Relaxed point defects in LaSc3S8Ag4 (P3m1)

Each is one defect in a periodic cell, named by the atoms that it adds and removes. Nearby atoms may have rearranged, and its site needn't be the most stable one. Unless it was free, the lattice is the bulk crystal's, which may come from another functional.

Ag in place of one S atom (Ag13La3S23Sc9, charge +2, atomic moments summing to 0.5 μB), loosely relaxed in r2SCAN:
48
Lattice="3.9253 -6.7988 6.6193 -7.8505 0 6.6193 -3.9253 -6.7988 -6.6193" pbc="T T T"
La -3.932 -6.813 -6.448
Ag -5.778 -7.839 -2.912
Ag -2.049 -7.858 -2.819
Ag -3.914 -5.064 -2.847
S -3.933 -9.118 -1.508
S -5.998 -5.615 -1.492
S -1.85 -5.616 -1.468
Sc -1.941 -10.152 -0.053
Sc -7.891 -6.88 -0.042
Sc -6.074 -3.514 0.089
Sc -1.773 -3.524 0.095
La -3.945 -6.784 0.174
S -3.925 -11.195 1.282
S -7.96 -4.604 1.273
S 0.116 -4.6 1.276
S -3.931 -4.225 1.268
S -2.23 -1.296 1.269
S -0.031 -11.104 1.425
S -9.618 -8.079 1.382
S -6.128 -8.039 1.381
S -1.76 -8.024 1.426
Ag -0.052 -9.074 3.317
Ag -3.996 -11.382 3.687
Ag -5.613 -7.794 3.747
Ag -3.903 -4.724 3.694
Ag -7.782 -4.577 3.682
Ag -0.016 -4.459 3.681
Ag -5.964 -1.161 3.724
Ag -7.881 -11.453 3.811
Ag -2.456 -7.647 3.76
S -5.854 -12.457 5.101
S -5.926 -5.639 5.129
S -1.872 -5.603 5.15
S -7.843 -2.392 5.133
S -3.915 -2.274 5.092
S -3.941 -9.189 5.162
S -7.846 -9.057 5.151
S 1.849 -5.598 5.153
Sc -5.942 -10.224 6.57
Sc -7.821 -6.846 6.581
Sc -5.797 -3.39 6.587
Sc -2.018 -3.348 6.588
Sc -0.003 -6.575 6.727
La -3.918 -6.79 6.829
S -1.696 -8.091 7.889
S -3.904 -4.281 8.015
S -6.093 -8.091 8.059
Ag -5.48 -7.689 10.424

Ag in place of one S atom (Ag13La3S23Sc9, charge -2, atomic moments summing to 0.6 μB), loosely relaxed in r2SCAN:
48
Lattice="3.9253 -6.7988 6.6193 -7.8505 0 6.6193 -3.9253 -6.7988 -6.6193" pbc="T T T"
La -3.864 -6.812 -6.509
Ag -5.815 -7.918 -2.731
Ag -1.869 -7.948 -2.727
S -1.914 -5.616 -1.471
S -3.815 -9.166 -1.44
S -5.831 -5.662 -1.387
Sc -7.793 -6.847 -0.064
Sc -1.943 -3.405 0.019
Sc -1.947 -10.241 0.069
Sc -5.804 -3.461 0.18
La -3.809 -6.851 0.288
S 0.056 -4.519 1.232
S -3.953 -11.365 1.258
S -6.127 -8.112 1.306
S -7.823 -4.625 1.338
S 0.047 -11.152 1.398
S -9.587 -8.026 1.419
S -2.084 -1.23 1.432
S -3.806 -4.313 1.486
Ag -1.194 -7.934 1.71
Ag -3.415 -8.695 3.02
Ag -3.221 -6.008 3.263
Ag -1.113 -10.235 3.389
Ag -5.758 -7.412 3.633
Ag 0.1 -4.551 3.639
Ag -3.725 -11.543 3.665
Ag -7.961 -4.567 3.734
Ag -7.786 -11.257 3.826
Ag 1.95 -7.881 3.803
Ag -5.881 -1.139 3.855
S -5.757 -12.414 5.105
S -7.617 -8.981 5.085
S 1.963 -5.587 5.146
S -5.886 -5.376 5.068
S -7.857 -2.328 5.11
S -3.895 -2.265 5.147
S -1.711 -5.556 5.197
S 0.063 -9.065 5.271
S -3.845 -9.445 5.388
Sc -7.71 -6.638 6.281
La -3.875 -6.858 6.49
Sc -2.008 -3.41 6.574
Sc -5.856 -10.193 6.724
Sc 0.031 -6.852 6.661
Sc -5.801 -3.367 6.658
S -1.795 -8.005 8.032
S -6.084 -7.93 7.964
S -3.903 -4.428 7.977

Ag in place of one S atom (Ag13La3S23Sc9, charge -4, atomic moments summing to 0.6 μB), loosely relaxed in r2SCAN:
48
Lattice="3.9253 -6.7988 6.6193 -7.8505 0 6.6193 -3.9253 -6.7988 -6.6193" pbc="T T T"
Ag -1.821 -8.081 -2.66
Ag -5.742 -8.007 -2.725
S -1.925 -5.647 -1.479
S -3.82 -9.259 -1.411
S -5.818 -5.74 -1.354
Sc -7.807 -6.846 -0.08
Sc -1.939 -3.415 0.001
La -11.714 -6.758 0.071
Sc -5.777 -3.484 0.158
La -3.815 -6.958 0.301
Sc -2.178 -10.294 0.475
S 0.063 -4.449 1.209
S -4.213 -11.57 1.324
S -6.184 -8.13 1.299
S -7.799 -4.639 1.337
S 0.113 -11.138 1.375
S -9.621 -8.005 1.449
S -2.069 -1.227 1.432
S -3.779 -4.331 1.459
Ag -1.2 -7.771 1.716
Ag -3.39 -8.763 2.966
Ag -3.197 -6.032 3.247
Ag -1.054 -10.075 3.3
Ag -3.474 -11.516 3.631
Ag -5.651 -7.38 3.615
Ag 0.04 -4.669 3.589
Ag -8.007 -4.56 3.73
Ag 1.895 -7.731 3.807
Ag -5.888 -1.081 3.822
Ag -7.831 -11.186 3.877
S -7.405 -8.864 4.988
S -5.744 -12.384 5.067
S -5.888 -5.284 5.056
S -7.88 -2.288 5.072
S -3.917 -2.256 5.128
S -1.734 -5.562 5.188
S 1.889 -5.528 5.212
S 0.087 -9.097 5.262
S -3.79 -9.446 5.404
Sc -7.688 -6.623 6.284
La -3.921 -6.856 6.427
Sc 0.027 -6.898 6.634
Sc -2.053 -3.419 6.59
Sc -5.833 -10.186 6.697
Sc -5.804 -3.346 6.659
S -1.827 -8.038 8
S -6.037 -7.935 7.975
S -3.96 -4.439 8.003

Ag in place of one La atom (Ag13La2S24Sc9, charge -2), loosely relaxed in r2SCAN:
48
Lattice="3.9253 -6.7988 6.6193 -7.8505 0 6.6193 -3.9253 -6.7988 -6.6193" pbc="T T T"
Ag -3.932 -6.815 -5.192
Ag -5.78 -7.851 -2.877
Ag -2.063 -7.898 -2.869
Ag -3.907 -4.609 -2.87
S -3.953 -9.169 -1.55
S -5.961 -5.595 -1.541
S -1.869 -5.634 -1.539
Sc -1.907 -10.295 -0.088
Sc -7.965 -6.801 -0.08
Sc -1.902 -3.308 -0.079
La -3.931 -6.815 0.07
S -3.93 -11.317 1.193
S -7.846 -4.535 1.194
S -0.012 -4.545 1.199
S -0.001 -11.149 1.301
S -1.773 -8.07 1.31
S -9.648 -8.034 1.31
S -6.107 -8.031 1.311
S -3.914 -4.307 1.307
S -2.146 -1.231 1.31
Ag -4.075 -11.445 3.613
Ag 0.164 -4.626 3.619
Ag -7.86 -4.339 3.612
Ag -5.747 -7.874 3.731
Ag -2.042 -7.88 3.741
Ag 2.112 -7.845 3.746
Ag -3.932 -4.638 3.742
Ag -7.838 -11.484 3.751
Ag -6.019 -1.078 3.751
S -5.848 -12.445 5.102
S -3.906 -9.168 5.055
S -7.841 -9.084 5.084
S 0.018 -9.044 5.091
S -5.985 -5.633 5.065
S -1.892 -5.603 5.067
S 1.922 -5.642 5.106
S -7.853 -2.315 5.111
S -3.947 -2.259 5.091
Sc -5.937 -10.3 6.539
Sc 0.101 -6.79 6.546
Sc -5.949 -3.316 6.545
Sc -1.924 -10.171 6.553
Sc -7.85 -6.852 6.556
Sc -2.009 -3.381 6.555
La -3.937 -6.817 6.702
S -6.085 -8.076 7.939
S -1.759 -8.024 7.935
S -3.953 -4.311 7.934

Ag in place of one Sc atom (Ag13La3S24Sc8, charge -2), loosely relaxed in r2SCAN:
48
Lattice="3.9253 -6.7988 6.6193 -7.8505 0 6.6193 -3.9253 -6.7988 -6.6193" pbc="T T T"
Ag -5.837 -7.877 -2.893
Ag -2.049 -7.928 -2.877
Ag -3.949 -4.578 -2.76
S -4 -9.141 -1.552
S -5.993 -5.649 -1.573
S -1.918 -5.576 -1.541
Sc -1.974 -10.136 -0.079
Sc -7.851 -6.836 -0.082
Sc -1.957 -3.354 -0.059
La -3.979 -6.785 0.086
S -3.965 -11.326 1.178
S -7.601 -4.671 1.229
S -0.011 -4.501 1.184
S -9.629 -8.055 1.311
S -1.803 -7.986 1.304
S -3.894 -4.284 1.315
S -2.11 -1.191 1.296
S -6.093 -8.091 1.355
S -0.32 -11.158 1.462
Ag -4.094 -11.254 3.595
Ag -7.876 -4.556 3.627
Ag 0.041 -4.526 3.602
Ag -1.982 -7.859 3.726
Ag -3.927 -4.632 3.741
Ag -5.999 -1.133 3.688
Ag -7.493 -11.159 3.791
Ag -5.868 -8.28 3.817
Ag 2.113 -7.807 3.824
S -5.741 -12.592 4.989
S -3.748 -9.148 4.971
S -5.964 -5.645 5.048
S -8.01 -8.968 5.093
S 0.072 -9.022 5.098
S -1.872 -5.607 5.07
S 1.911 -5.549 5.065
S -7.842 -2.37 5.093
S -3.925 -2.327 5.097
Sc -1.932 -10.192 6.485
Sc -7.866 -6.815 6.529
Sc 0.03 -6.779 6.539
La -3.97 -6.926 6.644
Sc -5.866 -3.428 6.557
Sc -2.022 -3.423 6.563
La -7.781 -13.484 6.672
Ag -5.833 -10.295 7.948
S -1.745 -8.065 7.901
S -3.95 -4.396 7.953
S -6.163 -7.798 8.054

La in place of one S atom (Ag12La4S23Sc9, charge +3), loosely relaxed in r2SCAN:
48
Lattice="3.9253 -6.7988 6.6193 -7.8505 0 6.6193 -3.9253 -6.7988 -6.6193" pbc="T T T"
Ag -3.759 -5.573 -3.208
Ag -1.986 -7.905 -2.855
Ag -5.88 -7.734 -2.799
S -3.962 -9.171 -1.616
S -5.921 -5.404 -1.61
S -1.868 -5.594 -1.529
Sc -2.033 -10.418 -0.508
Sc -5.923 -10.138 0.047
La -3.975 -6.788 0.01
Sc -7.86 -6.823 0.061
Sc -1.964 -3.399 0.065
La -0.043 -0.089 0.069
Sc -5.886 -3.38 0.233
S -0.008 -4.58 1.234
S -7.93 -4.494 1.247
S -3.759 -11.123 1.274
S -0.168 -11.092 1.296
S -9.645 -8.037 1.353
S -6.033 -7.96 1.422
S -3.908 -4.347 1.43
S -2.172 -1.242 1.411
Ag -1.865 -6.562 2.335
La -1.755 -9.582 3.185
Ag -4.479 -7.393 3.345
Ag -4.393 -11.426 3.576
Ag -7.725 -4.678 3.648
Ag -0.132 -4.611 3.664
Ag -7.786 -11.269 3.837
Ag 2.02 -8.153 3.768
Ag -3.718 -4.568 3.863
Ag -5.952 -1.234 3.915
S 1.85 -5.749 4.932
S -3.883 -9.162 5.132
S -5.874 -5.64 5.106
S -7.877 -2.443 5.11
S -5.861 -12.453 5.168
S -7.961 -9.047 5.176
S -3.871 -2.224 5.175
S -0.01 -9.048 5.281
S -1.876 -5.618 5.304
Sc -7.769 -6.716 6.419
Sc -5.942 -10.175 6.555
Sc -5.843 -3.392 6.58
Sc -0.02 -6.811 6.685
La -3.959 -6.813 6.935
S -6.281 -8.074 7.988
S -3.925 -4.253 8.03
S -1.733 -8.008 8.114

La in place of one S atom (Ag12La4S23Sc9, charge +5), loosely relaxed in r2SCAN:
48
Lattice="3.9253 -6.7988 6.6193 -7.8505 0 6.6193 -3.9253 -6.7988 -6.6193" pbc="T T T"
La -3.935 -6.863 -6.482
Ag -3.91 -5.681 -3.083
Ag -1.98 -7.887 -2.827
Ag -5.922 -7.797 -2.841
S -3.938 -9.077 -1.548
S -5.936 -5.48 -1.478
S -1.889 -5.528 -1.453
Sc -2.021 -10.175 -0.183
Sc -5.946 -10.128 -0.035
Sc -7.897 -6.887 -0.037
La -3.975 -6.765 0.152
Sc -6.164 -3.563 0.326
Sc -1.697 -3.568 0.337
S -3.906 -11.065 1.327
S -8.098 -4.651 1.32
S 0.219 -4.686 1.326
S -3.929 -4.237 1.335
S -2.22 -1.279 1.332
S -0.042 -11.116 1.432
S -9.629 -8.089 1.366
S -6.126 -8.024 1.373
S -1.755 -8.017 1.439
La 0.001 -9.085 3.205
Ag -2.927 -7.344 3.545
Ag -4.046 -11.376 3.716
Ag -7.761 -4.619 3.707
Ag 0.052 -4.4 3.713
Ag -7.893 -11.393 3.793
Ag -5.803 -7.951 3.797
Ag -3.808 -4.567 3.781
Ag -5.993 -1.24 3.771
S -5.876 -12.47 5.057
S -5.899 -5.657 5.066
S -1.781 -5.697 5.149
S -7.989 -2.414 5.139
S -3.927 -2.26 5.088
S -3.837 -9.201 5.158
S -7.854 -9.063 5.15
S 1.8 -5.677 5.162
Sc -5.879 -10.268 6.43
Sc -7.806 -6.766 6.439
Sc -5.796 -3.401 6.579
La -3.874 -6.776 6.77
Sc -0.002 -6.485 6.955
S -1.712 -8.086 7.945
S -3.897 -4.29 7.99
S -6.068 -8.086 8.051
Ag -4.924 -7.376 10.163

La in place of one S atom (Ag12La4S23Sc9, charge +4, atomic moments summing to 0.5 μB), loosely relaxed in r2SCAN:
48
Lattice="3.9253 -6.7988 6.6193 -7.8505 0 6.6193 -3.9253 -6.7988 -6.6193" pbc="T T T"
Ag -3.724 -5.558 -3.214
Ag -1.979 -7.921 -2.854
Ag -5.873 -7.713 -2.826
S -3.959 -9.178 -1.626
S -5.904 -5.399 -1.615
S -1.85 -5.617 -1.534
Sc -2.034 -10.46 -0.52
Sc -5.911 -10.16 0
La -3.978 -6.795 -0.028
Sc -1.937 -3.414 0.038
Sc -7.861 -6.806 0.081
La -0.031 -0.095 0.105
Sc -5.851 -3.404 0.249
S -3.767 -11.146 1.249
S -0.019 -4.649 1.216
S -0.186 -11.079 1.309
S -7.91 -4.485 1.252
S -9.623 -8.048 1.366
S -6.013 -7.981 1.402
S -2.172 -1.277 1.392
S -3.851 -4.414 1.453
Ag -1.983 -6.253 2.589
La -1.803 -9.611 3.211
Ag -4.718 -7.414 3.446
Ag -4.555 -11.386 3.495
Ag 0.069 -4.527 3.638
Ag -7.746 -4.627 3.653
Ag -7.76 -11.293 3.824
Ag 2.034 -8.203 3.756
Ag -3.861 -4.425 3.918
Ag -5.956 -1.197 3.906
S 1.876 -5.788 4.924
S -3.895 -9.174 5.123
S -5.858 -5.639 5.083
S -7.85 -2.443 5.123
S -5.843 -12.452 5.2
S -7.964 -9.074 5.178
S -1.876 -5.661 5.228
S -3.861 -2.19 5.183
S -0.008 -9.096 5.259
Sc -7.712 -6.721 6.337
Sc -5.953 -10.183 6.58
Sc -0.007 -6.852 6.648
Sc -5.813 -3.383 6.595
La -3.93 -6.841 6.955
S -6.302 -8.057 7.979
S -3.891 -4.267 8.017
S -1.702 -8.036 8.111

La in place of one S atom (Ag12La4S23Sc9, charge +2, atomic moments summing to 0.5 μB), loosely relaxed in r2SCAN:
48
Lattice="3.9253 -6.7988 6.6193 -7.8505 0 6.6193 -3.9253 -6.7988 -6.6193" pbc="T T T"
Ag -3.789 -5.573 -3.168
Ag -1.991 -7.915 -2.844
Ag -5.871 -7.748 -2.804
S -3.97 -9.163 -1.604
S -5.928 -5.454 -1.583
S -1.872 -5.604 -1.521
Sc -1.987 -10.326 -0.462
Sc -1.996 -3.388 0.028
Sc -5.922 -10.15 0.068
Sc -7.845 -6.831 0.057
La -3.945 -6.818 0.06
Sc -5.887 -3.379 0.145
La -0.052 -0.079 0.086
S -0.041 -4.583 1.238
S -7.905 -4.511 1.245
S -3.772 -11.157 1.283
S -0.116 -11.113 1.325
S -9.641 -8.045 1.357
S -6.044 -7.977 1.44
S -3.927 -4.318 1.397
S -2.183 -1.251 1.402
Ag -1.883 -6.456 2.392
La -1.786 -9.524 3.053
Ag -4.416 -7.39 3.321
Ag -4.381 -11.424 3.593
Ag -7.727 -4.678 3.65
Ag -0.083 -4.6 3.679
Ag -7.797 -11.298 3.843
Ag 2.01 -8.113 3.79
Ag -3.77 -4.583 3.843
Ag -5.944 -1.238 3.889
S 1.864 -5.738 4.974
S -3.894 -9.175 5.127
S -7.887 -9.039 5.135
S -5.894 -5.651 5.126
S -7.869 -2.444 5.11
S -5.855 -12.471 5.173
S -0.033 -9.04 5.228
S -3.882 -2.244 5.179
S -1.878 -5.577 5.316
Sc -7.805 -6.759 6.447
Sc -5.924 -10.186 6.558
Sc -5.858 -3.402 6.587
Sc -0.01 -6.789 6.661
La -3.957 -6.823 6.914
S -6.272 -8.078 8.002
S -3.943 -4.277 8.033
S -1.738 -8.015 8.084

La in place of one Ag atom (Ag11La4S24Sc9, charge +2), loosely relaxed in r2SCAN:
48
Lattice="3.9253 -6.7988 6.6193 -7.8505 0 6.6193 -3.9253 -6.7988 -6.6193" pbc="T T T"
La -3.928 -6.747 -6.443
Ag -3.875 -4.599 -2.874
Ag -5.811 -7.974 -2.794
Ag -2.104 -7.908 -2.841
S -5.903 -5.648 -1.644
S -3.908 -9.166 -1.492
S -1.87 -5.618 -1.442
Sc -7.85 -6.882 -0.255
Sc -1.954 -10.203 -0.013
Sc 0.011 -6.875 0.154
La -3.968 -6.828 0.166
Sc -2.037 -3.376 0.159
S -7.848 -4.53 0.844
S -3.925 -11.331 1.228
S 0.076 -11.047 1.327
S -6.167 -8.015 1.323
S 0.003 -4.531 1.291
S -1.789 -8.07 1.396
S -9.565 -7.95 1.369
S -4.033 -4.313 1.366
S -2.175 -1.218 1.401
La -7.852 -4.529 3.501
Ag -3.92 -11.336 3.662
Ag -5.845 -7.866 3.739
Ag -0.002 -4.546 3.704
Ag -5.945 -1.121 3.737
Ag -7.917 -11.359 3.833
Ag -1.929 -7.872 3.828
Ag 2.113 -7.836 3.778
Ag -3.883 -4.656 3.781
S -5.863 -12.457 4.982
S -3.929 -9.088 4.97
S 0.098 -9.064 5.103
S -7.888 -8.984 5.103
S -1.893 -5.61 5.126
S 1.875 -5.633 5.13
S -3.971 -2.335 5.103
S -5.974 -5.609 5.176
S -7.848 -2.365 5.188
Sc -5.956 -10.157 6.358
Sc -1.885 -10.159 6.356
Sc -0.005 -6.798 6.604
Sc -1.96 -3.403 6.601
La -3.885 -6.826 6.787
Sc -5.82 -3.353 6.778
S -1.763 -8.139 7.94
S -6.034 -8.137 7.989
S -3.891 -4.314 8.02

Sc in place of one S atom (Ag12La3S23Sc10, charge +1), loosely relaxed in r2SCAN:
48
Lattice="3.9253 -6.7988 6.6193 -7.8505 0 6.6193 -3.9253 -6.7988 -6.6193" pbc="T T T"
La -3.941 -6.842 -6.436
Ag -5.527 -7.708 -2.905
Ag -1.876 -7.912 -2.777
Ag -3.935 -4.636 -2.794
S -3.885 -9.234 -1.529
S -5.971 -5.562 -1.501
S -1.831 -5.65 -1.482
Sc -0.058 -7.003 0.021
Sc -7.86 -6.785 0.013
La -3.92 -6.845 0.027
Sc -1.945 -10.252 0.064
Sc -1.858 -3.494 0.078
S 0.252 -4.652 1.082
S -3.909 -11.409 1.271
S -7.814 -4.454 1.293
S 0.057 -11.143 1.41
S -1.847 -8.107 1.412
S -9.576 -8.012 1.403
S -2.183 -1.367 1.401
S -4.046 -4.399 1.507
S -6.04 -7.693 1.675
Sc -6.041 -5.421 2.79
Ag -8.911 -3.901 3.428
Ag 0.117 -4.591 3.517
Ag -4.031 -11.38 3.677
Ag -5.7 -1.327 3.766
Ag -1.927 -8.04 3.873
Ag -6.321 -7.605 4.325
Ag -4.119 -4.344 4.298
S -1.792 -5.616 5.029
S -3.929 -9.201 5.06
S -7.769 -2.407 5.132
S -5.819 -12.479 5.154
S -7.959 -9.352 5.159
S 0.106 -9.111 5.179
S 1.869 -5.696 5.157
S -3.632 -2.028 5.239
Sc -5.941 -10.211 6.501
Sc -1.903 -10.067 6.484
La -4.07 -6.719 6.461
Sc -1.851 -3.555 6.545
Sc -0.047 -6.868 6.624
Sc -5.657 -3.258 6.554
S -1.922 -7.976 7.921
S -6.04 -8.097 7.966
S -3.808 -4.308 7.954
Ag -5.581 -7.793 10.349
Ag -3.963 -4.898 10.322

Sc in place of one S atom (Ag12La3S23Sc10, charge +3), loosely relaxed in r2SCAN:
48
Lattice="3.9253 -6.7988 6.6193 -7.8505 0 6.6193 -3.9253 -6.7988 -6.6193" pbc="T T T"
Ag -3.936 -5.483 -3.068
Ag -5.856 -7.765 -2.895
Ag -2.059 -7.847 -2.879
S -3.96 -9.069 -1.573
S -1.892 -5.573 -1.495
S -5.956 -5.538 -1.484
Sc -2.026 -10.14 -0.248
Sc -7.883 -6.838 -0.065
Sc -5.957 -10.112 -0.023
La -3.969 -6.755 0.188
Sc -6.043 -3.485 0.174
Sc -1.773 -3.532 0.2
S -8.003 -4.567 1.239
S 0 -11.152 1.324
S -3.889 -11.022 1.302
S -9.654 -8.041 1.317
S 0.15 -4.641 1.259
S -3.923 -4.223 1.342
S -2.174 -1.225 1.291
S -6.151 -7.987 1.378
S -1.732 -8.005 1.365
Sc 0.009 -9.101 2.565
Ag -3.99 -11.262 3.702
Ag -7.783 -4.572 3.653
Ag -0.024 -4.48 3.667
Ag -7.918 -11.372 3.786
Ag -5.782 -7.941 3.807
Ag -3.781 -4.524 3.785
Ag -6.003 -1.304 3.764
Ag -1.357 -8.168 4.828
Ag 1.335 -8.244 4.85
S -5.835 -12.426 4.986
S -5.905 -5.61 5.042
S -3.815 -9.084 5.104
S -7.852 -9.045 5.053
S 1.842 -5.575 5.114
S -7.995 -2.379 5.055
S -3.93 -2.213 5.085
S -1.864 -5.553 5.194
Sc -5.808 -10.22 6.353
Sc -7.812 -6.781 6.384
Sc -5.843 -3.381 6.548
La -7.843 -0.03 6.62
La -3.898 -6.701 6.801
Sc 0.006 -6.451 6.86
S -1.71 -8.024 7.945
S -6.06 -8.091 7.954
S -3.942 -4.218 7.987

Sc in place of one S atom (Ag12La3S23Sc10, charge +5), loosely relaxed in r2SCAN:
48
Lattice="3.9253 -6.7988 6.6193 -7.8505 0 6.6193 -3.9253 -6.7988 -6.6193" pbc="T T T"
La -3.923 -6.885 -6.444
Ag -3.943 -5.507 -2.995
Ag -5.911 -7.773 -2.836
Ag -1.993 -7.837 -2.808
S -3.94 -9.073 -1.541
S -5.974 -5.52 -1.445
S -1.887 -5.544 -1.439
Sc -2.048 -10.186 -0.217
Sc -5.946 -10.125 -0.02
Sc -7.895 -6.896 -0.02
La -3.991 -6.771 0.184
Sc -1.715 -3.556 0.31
Sc -6.145 -3.546 0.298
S -3.898 -11.088 1.32
S 0.199 -4.684 1.322
S -8.082 -4.636 1.315
S -3.93 -4.235 1.344
S -2.221 -1.284 1.349
S -0.038 -11.102 1.446
S -9.62 -8.091 1.397
S -6.13 -8.031 1.398
S -1.737 -8.033 1.456
Sc 0.003 -9.077 2.698
Ag -2.776 -7.416 3.627
Ag -4.052 -11.369 3.715
Ag -7.763 -4.626 3.709
Ag 0.059 -4.405 3.716
Ag -7.918 -11.422 3.807
Ag -5.766 -7.942 3.81
Ag -3.784 -4.595 3.779
Ag -6.02 -1.245 3.775
S -5.88 -12.476 5.068
S -5.891 -5.652 5.08
S -3.928 -2.265 5.096
S -3.859 -9.196 5.169
S -7.852 -9.064 5.156
S -1.792 -5.658 5.175
S 1.817 -5.665 5.178
S -7.944 -2.425 5.167
Sc -5.854 -10.287 6.397
Sc -7.806 -6.737 6.408
Sc -5.795 -3.389 6.601
La -3.852 -6.772 6.799
Sc -0.002 -6.51 6.933
S -1.708 -8.087 7.961
S -3.897 -4.289 8.009
S -6.083 -8.092 8.065
Ag -5.06 -7.484 10.251

Sc in place of one S atom (Ag12La3S23Sc10, charge -1), loosely relaxed in r2SCAN:
48
Lattice="3.9253 -6.7988 6.6193 -7.8505 0 6.6193 -3.9253 -6.7988 -6.6193" pbc="T T T"
Ag -1.98 -7.911 -2.87
Ag -5.915 -7.846 -2.949
Ag -4.078 -4.119 -2.016
S -3.941 -9.054 -1.551
S -1.751 -5.821 -1.381
S -6.005 -5.712 -1.392
Sc -1.965 -10.209 -0.238
Sc -5.857 -10.156 -0.037
Sc -1.687 -3.559 -0.015
Sc -7.898 -6.842 0.074
Sc -6.076 -3.498 0.129
La -3.901 -6.813 0.211
S -0.052 -11.277 1.198
S -3.839 -11.16 1.233
S -2.088 -1.256 1.24
S -9.755 -8.021 1.321
S 0.205 -4.605 1.298
S -3.875 -4.227 1.26
S -6.103 -8.04 1.423
S -1.71 -8.016 1.444
S -8 -4.585 1.366
Sc 0.078 -9.232 2.482
Ag -9.3 -3.762 3.512
Ag -3.723 -11.272 3.642
Ag -3.981 -4.564 3.709
Ag -0.13 -4.448 3.677
Ag -5.76 -1.247 3.686
Ag -7.737 -11.313 3.811
Ag -5.783 -7.799 3.822
Ag -1.579 -8.301 4.533
S -5.703 -12.474 4.944
Ag 1.125 -8.46 4.902
S 1.891 -5.438 4.926
S -7.489 -2.603 5.021
S -3.96 -9.163 5.142
S -7.782 -9.049 5.093
S -5.905 -5.618 5.101
S -1.913 -5.541 5.112
S -3.819 -2.251 5.173
Sc -5.863 -10.328 6.417
Sc -7.724 -6.801 6.527
Sc 0.061 -6.586 6.639
Sc -5.774 -3.412 6.634
La -3.873 -6.753 6.731
S -1.657 -8.055 7.872
S -5.964 -8.114 7.978
S -3.799 -4.303 8.01
La -3.987 -6.935 12.914

Sc in place of one S atom (Ag12La3S23Sc10, charge -3), relaxed in r2SCAN:
48
Lattice="3.9253 -6.7988 6.6193 -7.8505 0 6.6193 -3.9253 -6.7988 -6.6193" pbc="T T T"
Ag -2.01 -7.984 -2.762
Ag -3.931 -3.741 -1.81
S -4.006 -9.186 -1.656
S -1.632 -5.701 -1.587
S -6.302 -5.868 -1.512
Sc -2.044 -10.142 -0.286
La -3.939 -6.686 -0.24
Sc -1.753 -3.562 -0.06
Sc -5.839 -10.08 0.117
Sc -7.885 -6.84 0.141
Sc -6.041 -3.602 0.051
S -0.082 -11.217 1.225
S -1.896 -8.007 1.171
S -2.199 -1.27 1.157
S -3.895 -4.359 1.324
S -3.836 -11.156 1.357
S -9.739 -8.054 1.426
S -5.961 -7.889 1.42
S -7.985 -4.566 1.389
S 0.055 -4.581 1.396
Sc -0.105 -9.109 2.411
Ag -0.246 -6.164 3.316
Ag -9.287 -3.556 3.409
Ag -2.459 -10.653 3.456
Ag -2.142 -1.322 3.63
Ag -3.936 -4.873 3.699
Ag -5.646 -1.136 3.732
Ag -5.668 -7.729 3.831
Ag -7.749 -11.361 3.901
Ag -1.582 -8.214 4.603
Ag 1.293 -8.119 4.611
S -5.742 -12.448 5.039
S 1.87 -5.525 5.043
S -7.798 -9.047 5.08
S -7.535 -2.492 5.12
S -4.021 -9.163 5.209
S -5.938 -5.567 5.164
S -1.929 -5.359 5.274
S -3.908 -2.313 5.307
Sc -5.884 -10.295 6.464
La -7.835 -0.08 6.502
Sc -7.812 -6.722 6.581
Sc -0.037 -6.511 6.71
Sc -5.836 -3.442 6.721
La -3.909 -6.769 6.763
S -6.021 -8.09 7.936
S -1.692 -8.095 7.888
S -3.846 -4.306 8.099

Sc in place of one S atom (Ag12La3S23Sc10, charge +4, atomic moments summing to 0.4 μB), loosely relaxed in r2SCAN:
48
Lattice="3.9253 -6.7988 6.6193 -7.8505 0 6.6193 -3.9253 -6.7988 -6.6193" pbc="T T T"
La -3.921 -6.857 -6.437
Ag -3.949 -5.492 -2.974
Ag -5.892 -7.812 -2.857
Ag -2.005 -7.871 -2.804
S -3.935 -9.094 -1.511
S -5.985 -5.575 -1.467
S -1.884 -5.591 -1.457
Sc -2.032 -10.201 -0.169
Sc -5.947 -10.152 -0.006
Sc -7.876 -6.877 -0.013
La -3.989 -6.76 0.201
Sc -6.056 -3.504 0.162
Sc -1.797 -3.51 0.172
S -3.904 -11.188 1.292
S -7.982 -4.587 1.285
S 0.11 -4.62 1.294
S -3.932 -4.234 1.331
S -2.218 -1.284 1.327
S -9.61 -8.08 1.401
S -6.123 -8.044 1.404
S -0.019 -11.102 1.475
S -1.749 -8.043 1.481
Sc -0.005 -9.082 2.831
Ag -4.03 -11.35 3.704
Ag -2.741 -7.434 3.664
Ag -7.796 -4.628 3.698
Ag 0.064 -4.432 3.707
Ag -7.886 -11.42 3.82
Ag -5.78 -7.912 3.815
Ag -3.826 -4.6 3.765
Ag -5.998 -1.215 3.759
S -5.859 -12.464 5.094
S -5.915 -5.647 5.108
S -3.924 -2.264 5.117
S -3.901 -9.174 5.16
S -7.852 -9.06 5.189
S -1.836 -5.618 5.16
S 1.854 -5.638 5.159
S -7.877 -2.409 5.155
Sc -5.853 -10.277 6.449
Sc -7.82 -6.738 6.459
Sc -5.806 -3.392 6.611
La -3.87 -6.753 6.816
Sc -0.003 -6.597 6.791
S -1.709 -8.082 7.943
S -3.909 -4.283 8.028
S -6.094 -8.082 8.095
Ag -5.102 -7.519 10.295
